Relaxed surfaces of Sb10Se3 (R-3m)

Miller indices refer to the conventional cell with roughly a = 4.3 Å, c = 75.4 Å. A slab's termination, or an adsorbate's site, needn't be the most stable one. Unless it was free, the lattice is the bulk crystal's, which may come from another functional.

A (0001) slab (10 Sb and 3 Se atoms), relaxed in RPBE with the first 10 atoms held:
13
Lattice="4.2255 0 0 -2.1128 3.6594 0 0 0 36.7851" pbc="T T F"
Sb 0 0 2.685
Sb 0 2.44 4.296
Sb 2.113 1.22 9.881
Sb 0 0 11.466
Sb 0 2.44 13.854
Sb 2.113 1.22 15.439
Sb 0 0 17.84
Sb 0 2.44 19.43
Se 2.113 1.22 21.846
Sb 0 0 23.339
Se 0 2.44 25.149
Sb 2.113 1.22 27.043
Se 0 0 28.512

A (0001) slab with N added as an adsorbate (1 N, 30 Sb and 9 Se atoms), relaxed in RPBE with the first 30 atoms held:
40
Lattice="0 7.3188 0 -6.3383 3.6594 0 0 0 36.7851" pbc="T T F"
Sb 0 0 2.685
Sb -2.113 3.659 2.685
Sb -4.226 7.319 2.685
Sb -4.226 2.44 4.296
Sb 0 2.44 4.296
Sb -2.113 6.099 4.296
Sb -2.113 1.22 9.881
Sb -4.226 4.879 9.881
Sb 0 4.879 9.881
Sb 0 0 11.466
Sb -2.113 3.659 11.466
Sb -4.226 7.319 11.466
Sb -4.226 2.44 13.854
Sb 0 2.44 13.854
Sb -2.113 6.099 13.854
Sb -2.113 1.22 15.439
Sb -4.226 4.879 15.439
Sb 0 4.879 15.439
Sb 0 0 17.84
Sb -2.113 3.659 17.84
Sb -4.226 7.319 17.84
Sb -4.226 2.44 19.43
Sb 0 2.44 19.43
Sb -2.113 6.099 19.43
Se -2.113 1.22 21.846
Se -4.226 4.879 21.846
Se 0 4.879 21.846
Sb 0 0 23.339
Sb -2.113 3.659 23.339
Sb -4.226 7.319 23.339
Se -4.226 9.723 24.984
Se -6.238 6.113 25.151
Se -2.213 6.113 25.151
Sb -2.048 1.412 27.083
Sb -0.065 5.071 27.083
Sb -4.226 4.937 27.218
Se -1.873 3.629 28.595
Se -0.239 7.288 28.595
N -4.226 6.227 28.718
Se -4.226 8.001 28.818

A (0001) slab with N added as an adsorbate (1 N, 30 Sb and 9 Se atoms), relaxed in RPBE with the first 33 atoms held:
40
Lattice="0 7.3188 0 -6.3383 3.6594 0 0 0 36.7851" pbc="T T F"
Se 0 0 5.794
Se -2.113 3.659 5.794
Se -4.226 7.319 5.794
Sb -2.113 1.22 7.264
Sb -4.226 4.879 7.264
Sb 0 4.879 7.264
Se -4.226 2.44 9.165
Se 0 2.44 9.165
Se -2.113 6.099 9.165
Sb 0 0 10.946
Sb -2.113 3.659 10.946
Sb -4.226 7.319 10.946
Se -2.113 1.22 12.439
Se -4.226 4.879 12.439
Se 0 4.879 12.439
Sb -4.226 2.44 14.855
Sb 0 2.44 14.855
Sb -2.113 6.099 14.855
Sb 0 0 16.445
Sb -2.113 3.659 16.445
Sb -4.226 7.319 16.445
Sb -2.113 1.22 18.846
Sb -4.226 4.879 18.846
Sb 0 4.879 18.846
Sb -4.226 2.44 20.431
Sb 0 2.44 20.431
Sb -2.113 6.099 20.431
Sb 0 0 22.819
Sb -2.113 3.659 22.819
Sb -4.226 7.319 22.819
Sb -2.113 1.22 24.404
Sb -4.226 4.879 24.404
Sb 0 4.879 24.404
Sb -3.14 1.813 29.801
Sb -0.107 2.432 30.157
Sb -2.16 6.195 30.157
Sb -0.098 0.057 31.889
Sb -1.924 2.97 32.289
Sb -3.534 7.5 32.289
N -1.658 0.957 33.043

A (0001) slab with N added as an adsorbate (1 N, 30 Sb and 9 Se atoms), relaxed in RPBE with the first 30 atoms held:
40
Lattice="0 7.3188 0 -6.3383 3.6594 0 0 0 36.7851" pbc="T T F"
Sb 0 0 2.685
Sb -2.113 3.659 2.685
Sb -4.226 7.319 2.685
Sb -4.226 2.44 4.296
Sb 0 2.44 4.296
Sb -2.113 6.099 4.296
Sb -2.113 1.22 9.881
Sb -4.226 4.879 9.881
Sb 0 4.879 9.881
Sb 0 0 11.466
Sb -2.113 3.659 11.466
Sb -4.226 7.319 11.466
Sb -4.226 2.44 13.854
Sb 0 2.44 13.854
Sb -2.113 6.099 13.854
Sb -2.113 1.22 15.439
Sb -4.226 4.879 15.439
Sb 0 4.879 15.439
Sb 0 0 17.84
Sb -2.113 3.659 17.84
Sb -4.226 7.319 17.84
Sb -4.226 2.44 19.43
Sb 0 2.44 19.43
Sb -2.113 6.099 19.43
Se -2.113 1.22 21.846
Se -4.226 4.879 21.846
Se 0 4.879 21.846
Sb 0 0 23.339
Sb -2.113 3.659 23.339
Sb -4.226 7.319 23.339
Se 0 2.44 24.949
Se -4.226 2.44 25.046
Se -2.113 6.099 25.046
N 0 2.44 26.866
Sb -1.834 1.381 27.649
Sb 0 4.558 27.649
Sb -4.504 5.04 27.649
Se 0 0.097 29.163
Se -2.029 3.611 29.163
Se -4.31 7.27 29.163

A (0001) slab (30 Sb and 9 Se atoms), relaxed in RPBE with the first 30 atoms held:
39
Lattice="0 7.3188 0 -6.3383 3.6594 0 0 0 36.7851" pbc="T T F"
Sb 0 0 2.685
Sb -2.113 3.659 2.685
Sb -4.226 7.319 2.685
Sb -4.226 2.44 4.296
Sb 0 2.44 4.296
Sb -2.113 6.099 4.296
Sb -2.113 1.22 9.881
Sb -4.226 4.879 9.881
Sb 0 4.879 9.881
Sb 0 0 11.466
Sb -2.113 3.659 11.466
Sb -4.226 7.319 11.466
Sb -4.226 2.44 13.854
Sb 0 2.44 13.854
Sb -2.113 6.099 13.854
Sb -2.113 1.22 15.439
Sb -4.226 4.879 15.439
Sb 0 4.879 15.439
Sb 0 0 17.84
Sb -2.113 3.659 17.84
Sb -4.226 7.319 17.84
Sb -4.226 2.44 19.43
Sb 0 2.44 19.43
Sb -2.113 6.099 19.43
Se -2.113 1.22 21.846
Se -4.226 4.879 21.846
Se 0 4.879 21.846
Sb 0 0 23.339
Sb -2.113 3.659 23.339
Sb -4.226 7.319 23.339
Se -4.226 2.463 25.153
Se -6.324 6.098 25.161
Se -2.127 6.098 25.161
Sb -4.226 4.886 27.009
Sb -2.113 1.227 27.062
Sb 0 4.886 27.062
Se -0.011 0.012 28.522
Se -2.101 3.671 28.522
Se -4.226 7.331 28.521

A (10-14) slab (30 Sb and 9 Se atoms), relaxed in r2SCAN+D4 with the first 15 atoms held:
39
Lattice="4.2255 0 0 0 25.3939 0 0 0 25.0157" pbc="T T F"
Se 0 2.217 10.693
Se 2.113 21.068 10.731
Sb 0 12.952 11.077
Sb 2.113 4.893 11.412
Sb 0 22.732 11.648
Sb 2.113 14.704 11.977
Sb 0 6.649 12.311
Se 2.113 24.691 12.508
Sb 0 17.339 12.704
Sb 2.113 9.283 13.039
Sb 0 1.256 13.367
Sb 2.113 19.095 13.603
Sb 0 11.035 13.938
Se 2.113 2.92 14.284
Se 0 21.771 14.322
Se 0 20.328 7.391
Sb 2.113 11.631 7.493
Sb 2.113 21.799 8.13
Sb 0 13.425 8.175
Sb 0 3.423 8.295
Sb 2.113 5.379 8.611
Sb 2.113 16.171 9.312
Se 0 23.996 9.289
Sb 0 8.233 9.556
Sb 2.113 0.462 9.826
Sb 0 18.015 9.844
Sb 2.113 10.095 10.036
Sb 2.113 13.893 14.98
Sb 0 5.973 15.171
Sb 2.113 23.526 15.19
Sb 0 15.755 15.46
Sb 2.113 7.816 15.704
Se 0 25.386 15.726
Sb 2.113 18.608 16.405
Sb 0 20.565 16.72
Sb 0 10.562 16.84
Sb 2.113 2.189 16.885
Sb 2.113 12.357 17.523
Se 0 3.66 17.625

A (1 0 -1 13) slab (80 Sb and 24 Se atoms), relaxed in r2SCAN+D4 with the first 26 atoms held:
104
Lattice="4.2255 0 0 0 59.0763 0 0 0 26.6295" pbc="T T F"
Se 2.113 13.73 13.315
Se 0 43.268 13.315
Sb 2.113 9.013 13.425
Sb 0 38.551 13.425
Sb 2.113 4.335 13.51
Sb 0 33.873 13.51
Sb 0 10.976 13.621
Sb 0 15.614 13.562
Se 2.113 17.751 13.648
Sb 0 29.207 13.587
Sb 2.113 40.514 13.621
Sb 2.113 45.152 13.562
Se 0 47.289 13.648
Sb 2.113 58.746 13.587
Sb 0 6.294 13.708
Sb 0 19.888 13.733
Sb 0 24.526 13.674
Sb 2.113 35.833 13.708
Sb 2.113 49.427 13.733
Sb 2.113 54.065 13.674
Sb 0 1.629 13.786
Sb 2.113 31.167 13.786
Sb 2.113 26.489 13.87
Sb 0 56.028 13.87
Se 2.113 21.772 13.98
Se 0 51.31 13.98
Se 2.113 11.599 7.07
Sb 2.113 4.466 7.348
Sb 0 29.369 7.316
Sb 0 34.109 7.328
Se 0 38.822 7.435
Sb 2.113 40.552 7.434
Sb 2.113 45.042 7.423
Sb 2.113 58.824 7.369
Sb 0 24.657 7.48
Se 0 42.919 7.513
Sb 0 1.659 7.569
Sb 0 6.376 7.559
Sb 2.113 31.289 7.573
Sb 2.113 36.023 7.551
Se 0 46.851 7.632
Sb 2.113 54.159 7.603
Sb 0 56.067 7.629
Se 2.113 17.458 7.731
Sb 0 19.842 7.677
Sb 2.113 21.886 7.692
Sb 2.113 26.609 7.661
Sb 2.113 49.487 7.685
Sb 0 51.444 7.754
Sb 0 14.986 7.873
Sb 0 10.089 8.233
Sb 2.113 13.323 9.03
Se 2.113 40.875 10.085
Sb 0 42.794 10.143
Sb 0 28.99 10.208
Sb 0 33.624 10.224
Se 2.113 44.883 10.191
Sb 2.113 4.026 10.252
Sb 2.113 17.636 10.284
Se 0 19.667 10.267
Sb 0 24.264 10.33
Se 2.113 48.876 10.292
Sb 2.113 58.462 10.291
Sb 0 2.065 10.443
Sb 2.113 8.638 10.371
Se 0 11.376 10.359
Se 0 15.647 10.415
Sb 2.113 31.67 10.436
Sb 0 38.275 10.404
Sb 0 47.006 10.411
Sb 0 6.66 10.468
Sb 2.113 22.297 10.475
Sb 2.113 27.045 10.48
Sb 2.113 36.317 10.456
Sb 0 56.519 10.492
Sb 0 51.803 10.603
Sb 2.113 53.783 10.567
Sb 2.113 13.277 15.982
Sb 0 42.801 16.112
Se 0 15.664 16.202
Se 0 23.879 16.266
Se 2.113 45.309 16.266
Se 2.113 49.208 16.337
Sb 2.113 3.976 16.415
Sb 2.113 8.646 16.418
Sb 0 11.331 16.411
Se 0 19.91 16.367
Sb 0 33.503 16.4
Sb 0 38.127 16.362
Sb 2.113 40.876 16.433
Sb 0 28.785 16.456
Sb 0 47.158 16.461
Sb 2.113 58.317 16.51
Sb 0 6.759 16.6
Sb 2.113 21.941 16.554
Sb 2.113 36.24 16.615
Sb 0 51.624 16.639
Sb 0 2.07 16.671
Sb 2.113 26.853 16.709
Sb 2.113 31.599 16.67
Se 2.113 53.331 16.654
Sb 0 56.402 16.742
Sb 2.113 17.453 16.998
Se 2.113 17.021 19.321

A (1 0 -1 13) slab (40 Sb and 12 Se atoms), relaxed in r2SCAN+D4 with the first 13 atoms held:
52
Lattice="4.2255 0 0 -2.1128 29.5381 0 0 0 26.5195" pbc="T T F"
Se 0 23.552 13.205
Sb 0 18.835 13.315
Sb 0 14.158 13.4
Sb 0 9.492 13.477
Sb 2.113 20.798 13.511
Sb 2.113 25.436 13.452
Se 0 27.574 13.538
Sb 0 0.173 13.623
Sb 0 4.811 13.564
Sb 2.113 16.117 13.599
Sb 2.113 11.452 13.676
Sb 2.113 6.774 13.76
Se 2.113 2.057 13.87
Se 0 21.386 6.945
Sb 0 9.582 7.205
Sb 0 14.287 7.23
Sb 0 4.885 7.356
Sb 2.113 11.5 7.483
Sb 2.113 16.199 7.454
Sb 0 0.072 7.563
Sb 2.113 2.111 7.59
Sb 2.113 6.835 7.572
Se 0 27.218 7.62
Sb 2.113 24.783 7.75
Sb 2.113 19.882 8.122
Sb 0 23.113 8.9
Sb 0 9.217 10.098
Sb 0 13.851 10.132
Se 2.113 29.43 10.149
Sb 0 4.495 10.201
Se 2.113 21.192 10.238
Sb 0 27.406 10.177
Sb 2.113 11.886 10.347
Sb 0 18.457 10.263
Se 2.113 25.415 10.3
Sb 2.113 2.532 10.372
Sb 2.113 7.274 10.391
Sb 2.113 16.477 10.361
Sb 0 23.098 15.872
Se 0 4.163 16.14
Se 2.113 25.483 16.09
Se 0 0.194 16.253
Sb 0 9.071 16.338
Sb 0 13.801 16.292
Sb 0 18.468 16.303
Sb 2.113 21.152 16.302
Sb 2.113 2.226 16.441
Sb 2.113 16.582 16.491
Sb 2.113 7.139 16.598
Sb 2.113 11.895 16.56
Sb 0 27.27 16.889
Se 0 26.828 19.21

A (1 0 -1 13) slab (60 Sb and 18 Se atoms), relaxed in r2SCAN+D4 with the first 13 atoms held:
78
Lattice="4.2255 0 0 -2.1128 29.5381 0 0 0 32.6942" pbc="T T F"
Se 2.113 25.517 16.292
Sb 2.113 20.8 16.402
Sb 2.113 16.122 16.487
Sb 0 27.401 16.539
Se 0 0 16.625
Sb 2.113 11.457 16.564
Sb 0 22.763 16.599
Sb 2.113 2.137 16.711
Sb 2.113 6.775 16.651
Sb 0 18.082 16.686
Sb 0 8.738 16.848
Sb 0 13.416 16.763
Se 0 4.021 16.958
Se 0 21.276 7.2
Sb 2.113 11.36 7.518
Sb 0 14.141 7.522
Sb 2.113 16.054 7.541
Sb 2.113 6.765 7.582
Sb 0 9.456 7.588
Sb 0 4.853 7.675
Sb 2.113 2.13 7.779
Sb 0 0.114 7.892
Sb 2.113 24.668 7.941
Se 0 27.218 7.974
Sb 2.113 19.794 8.355
Sb 0 23.041 9.141
Sb 2.113 11.738 10.407
Sb 2.113 16.306 10.448
Sb 2.113 7.135 10.456
Sb 0 9.102 10.535
Sb 0 13.712 10.463
Sb 0 18.291 10.509
Se 2.113 21.089 10.474
Se 2.113 25.344 10.493
Sb 0 27.337 10.464
Se 2.113 29.38 10.506
Sb 2.113 2.47 10.575
Sb 0 4.454 10.623
Sb 0 18.589 13.526
Sb 2.113 20.564 13.515
Sb 0 4.68 13.626
Sb 2.113 11.22 13.618
Sb 2.113 15.809 13.572
Se 0 23.461 13.644
Sb 2.113 25.19 13.625
Sb 2.113 6.608 13.707
Sb 0 9.288 13.698
Sb 0 13.876 13.673
Sb 0 0.184 13.896
Se 0 27.611 13.935
Se 2.113 2.046 13.968
Sb 0 22.884 19.686
Se 2.113 2.123 19.783
Sb 2.113 10.789 19.839
Sb 2.113 15.448 19.826
Sb 2.113 20.063 19.827
Sb 2.113 24.859 19.762
Sb 0 8.807 19.879
Sb 0 18.101 19.856
Se 2.113 6.152 20.031
Sb 0 13.483 19.951
Sb 0 0.082 20.125
Sb 0 4.168 20.07
Se 0 27.653 20.112
Sb 0 22.375 22.559
Sb 2.113 25.137 22.595
Se 0 0.13 22.675
Se 0 4.267 22.72
Sb 2.113 6.402 22.695
Se 0 8.219 22.653
Sb 2.113 11.077 22.729
Sb 2.113 15.821 22.7
Sb 2.113 20.448 22.664
Sb 0 27.116 22.68
Sb 0 17.724 22.822
Sb 0 12.999 22.866
Sb 2.113 2.083 23.307
Se 2.113 1.912 25.656

A (10-17) slab (30 Sb and 9 Se atoms), relaxed in r2SCAN+D4 with the first 15 atoms held:
39
Lattice="4.2255 0 0 -2.1128 26.343 0 0 0 24.9003" pbc="T T F"
Sb 2.113 6.581 10.602
Sb 2.113 20.949 10.837
Se 0 23.698 11.184
Sb 0 8.443 11.253
Sb 2.113 11.152 11.614
Sb 2.113 25.471 11.866
Sb 0 13.01 12.267
Se 2.113 1.186 12.45
Sb 2.113 15.705 12.633
Sb 0 3.244 13.035
Sb 0 17.564 13.286
Sb 2.113 20.273 13.647
Se 2.113 5.017 13.716
Sb 0 7.767 14.064
Sb 0 22.135 14.298
Sb 0 4.842 7.453
Sb 2.113 6.805 7.745
Se 2.113 22.498 8.022
Sb 0 9.543 8.428
Sb 0 24.09 8.521
Sb 2.113 11.415 8.651
Se 0 0.042 9.434
Sb 0 14.141 9.387
Sb 2.113 2.05 9.611
Sb 2.113 16.004 9.693
Se 0 3.945 9.911
Sb 0 19.077 10.364
Sb 2.113 9.638 14.536
Se 2.113 24.77 14.989
Sb 0 12.711 15.207
Sb 2.113 0.322 15.29
Se 0 2.33 15.466
Sb 2.113 14.575 15.513
Sb 0 17.301 16.249
Sb 2.113 4.625 16.38
Sb 2.113 19.172 16.473
Se 0 6.217 16.878
Sb 0 21.911 17.155
Sb 2.113 23.873 17.448

A (1 0 -1 10) slab (80 Sb and 24 Se atoms), relaxed in r2SCAN+D4 with the first 38 atoms held:
104
Lattice="8.451 0 0 0 27.7459 0 0 0 27.4272" pbc="T T F"
Se 0 0.742 11.528
Se 4.226 0.742 11.528
Sb 2.113 3.513 11.53
Sb 6.338 3.513 11.53
Sb 0 5.442 11.944
Sb 4.226 5.442 11.944
Sb 2.113 8.175 11.964
Sb 6.338 8.175 11.964
Sb 0 10.1 12.38
Sb 4.226 10.1 12.38
Sb 2.113 12.82 12.407
Sb 6.338 12.82 12.407
Sb 0 14.745 12.822
Sb 4.226 14.745 12.822
Sb 2.113 17.478 12.843
Sb 6.338 17.478 12.843
Sb 0 19.407 13.257
Sb 4.226 19.407 13.257
Se 2.113 22.178 13.258
Se 6.338 22.178 13.258
Sb 0 24.023 13.714
Sb 4.226 24.023 13.714
Se 2.113 26.137 14.037
Se 6.338 26.137 14.037
Sb 0 0.506 14.36
Sb 4.226 0.506 14.36
Se 2.113 2.35 14.815
Se 6.338 2.35 14.815
Sb 0 5.122 14.817
Sb 4.226 5.122 14.817
Sb 2.113 7.051 15.23
Sb 6.338 7.051 15.23
Sb 0 9.783 15.251
Sb 4.226 9.783 15.251
Sb 2.113 11.709 15.667
Sb 6.338 11.709 15.667
Sb 0 14.429 15.693
Sb 4.226 14.429 15.693
Sb 0 20.804 7.407
Se 1.888 22.502 7.423
Se 6.563 22.502 7.423
Sb 0 24.557 7.866
Sb 4.226 24.894 7.979
Se 2.199 26.5 8.258
Se 6.252 26.5 8.258
Sb 2.116 3.343 8.704
Sb 6.335 3.343 8.704
Sb 0 1.394 8.837
Sb 4.226 1.382 8.769
Sb 0 6.177 9.008
Sb 4.226 6.182 9.037
Sb 2.107 8.087 9.057
Sb 6.344 8.087 9.057
Sb 0 10.832 9.422
Sb 4.226 10.828 9.422
Sb 2.115 12.731 9.504
Sb 6.336 12.731 9.504
Sb 0 15.526 9.836
Sb 4.226 15.528 9.821
Sb 2.109 17.426 9.928
Sb 6.342 17.426 9.928
Se 0 20.45 10.252
Se 4.226 20.437 10.396
Sb 2.179 22.202 10.525
Sb 6.272 22.202 10.525
Se 0 24.45 10.742
Se 4.226 24.467 10.9
Sb 2.109 26.488 11.155
Sb 6.342 26.488 11.155
Sb 2.108 16.384 16.018
Sb 6.343 16.384 16.018
Sb 0 19.142 16.332
Sb 4.226 19.177 16.384
Sb 2.097 21.121 16.613
Sb 6.354 21.121 16.613
Se 0 0.096 17.047
Se 4.226 0.138 17.235
Se 4.226 23.846 17.191
Sb 2.109 25.817 17.232
Sb 6.342 25.817 17.232
Se 0 23.907 17.327
Sb 2.107 2.384 17.522
Sb 6.344 2.384 17.522
Se 4.226 4.114 17.695
Se 0 4.091 17.753
Sb 2.112 7.086 18.122
Sb 6.339 7.086 18.122
Sb 0 8.993 18.232
Sb 4.226 8.992 18.236
Sb 2.114 11.793 18.556
Sb 6.337 11.793 18.556
Sb 0 13.693 18.669
Sb 4.226 13.696 18.669
Sb 2.104 16.392 18.938
Sb 6.347 16.392 18.938
Sb 0 18.284 19.2
Sb 4.226 18.28 19.206
Sb 2.118 21.113 19.479
Sb 6.333 21.113 19.479
Sb 4.226 23.078 19.718
Sb 0 23.034 19.83
Se 2.155 26.085 19.833
Se 6.296 26.085 19.833
Sb 4.226 27.612 20.044

A (1 0 -1 10) slab (40 Sb and 12 Se atoms), relaxed in r2SCAN+D4 with the first 19 atoms held:
52
Lattice="4.2255 0 0 0 27.7459 0 0 0 27.4255" pbc="T T F"
Sb 2.113 16.037 11.304
Sb 0 17.963 11.719
Sb 2.113 20.695 11.74
Sb 0 22.624 12.154
Se 2.113 25.395 12.155
Sb 0 27.24 12.611
Se 2.113 1.609 12.934
Sb 0 3.723 13.257
Se 2.113 5.568 13.712
Sb 0 8.339 13.714
Sb 2.113 10.268 14.128
Sb 0 13.001 14.148
Sb 2.113 14.926 14.564
Sb 0 17.646 14.59
Sb 2.113 19.571 15.006
Sb 0 22.304 15.027
Sb 2.113 24.233 15.441
Se 0 27.004 15.442
Sb 2.113 1.103 15.897
Sb 0 4.263 7.658
Sb 2.113 6.201 7.655
Sb 0 9.226 7.687
Sb 2.113 11.115 7.899
Sb 0 14.064 8.106
Sb 2.113 15.97 8.388
Sb 0 18.766 8.746
Sb 2.113 20.673 8.855
Se 0 23.747 9.214
Sb 2.113 25.44 9.468
Se 0 0.051 9.879
Sb 2.113 1.99 10.036
Se 0 3.915 10.464
Sb 2.113 6.576 10.502
Sb 0 8.545 10.638
Sb 2.113 11.283 10.811
Sb 0 13.241 10.932
Se 0 3.253 16.391
Sb 2.113 5.413 16.688
Se 0 7.311 16.992
Sb 2.113 10.328 17.01
Sb 0 12.256 17.064
Sb 2.113 15.027 17.472
Sb 0 16.925 17.541
Sb 2.113 19.63 17.901
Sb 0 21.538 17.964
Sb 2.113 24.245 18.278
Sb 0 26.183 18.321
Se 2.113 0.915 18.58
Sb 0 2.801 19.05
Se 2.113 4.776 19.352
Sb 0 7.203 19.716
Se 2.113 8.806 20.084
